Relaxed structures: Im-3m Li(110) on Pm-3m TiRu(110)

3 cells of Li(110) on 2 of TiRu(110), with [1-1-1] along [001]; the film is strained by +1.8% and +1.8% in the plane and −1.2% along its normal. The learned potential PET-MAD placed the film on the substrate, for up to three pairs of terminations. DFT then relaxed up to 6 Å on each side of the interface, with the rest of the substrate held and the rest of the film rigid, and the same atoms of each slab alone.

The interface (Li15Ru12Ti12), relaxed in r2SCAN+rVV10:
39
Lattice="3.0636 0 0 0 8.6652 0 0 0 35.84" pbc="T T F"
Ti 0.006 2.167 6.657
Ti 0.006 6.499 6.657
Ru 1.541 4.33 6.824
Ru 1.541 8.662 6.824
Ti 0.004 -0.001 8.786
Ti 0.004 4.332 8.786
Ru 1.534 2.165 8.852
Ru 1.534 6.498 8.852
Ru 1.533 0 11.023
Ti 3.062 2.166 10.997
Ru 1.533 4.332 11.023
Ti 3.062 6.498 10.997
Ti 3.063 0 13.162
Ru 1.532 2.165 13.156
Ti 3.063 4.333 13.16
Ru 1.531 6.5 13.156
Ru 1.531 0.001 15.313
Ti 3.063 2.167 15.35
Ru 1.531 4.332 15.306
Ti 3.062 6.498 15.351
Ru 1.542 2.175 17.395
Ru 1.522 6.49 17.393
Ti 3.061 0.003 17.47
Ti 3.062 4.331 17.477
Li 0.082 1.861 19.642
Li 2.999 6.802 19.617
Li 1.52 4.345 19.901
Li 1.422 8.556 21.892
Li 2.198 2.811 22.239
Li 0.258 5.65 22.249
Li 0.202 1.314 24.501
Li 1.223 4.202 24.501
Li 2.244 7.09 24.501
Li 2.244 2.759 26.896
Li 0.201 5.647 26.896
Li 1.223 8.536 26.896
Li 0.204 1.32 29.24
Li 1.226 4.208 29.24
Li 2.247 7.097 29.24

The strained slab of Im-3m Li(110) alone (Li15), relaxed in r2SCAN+rVV10:
15
Lattice="3.0636 0 0 0 8.6652 0 0 0 23.04" pbc="T T F"
Li 0.186 1.32 6.784
Li 1.207 4.208 6.784
Li 2.228 7.096 6.784
Li 2.227 2.759 9.127
Li 0.184 5.648 9.127
Li 1.206 8.536 9.127
Li 0.184 1.313 11.517
Li 1.205 4.201 11.517
Li 2.226 7.09 11.517
Li 2.226 2.758 13.912
Li 0.183 5.646 13.912
Li 1.204 8.535 13.912
Li 0.186 1.319 16.256
Li 1.207 4.207 16.256
Li 2.228 7.096 16.256
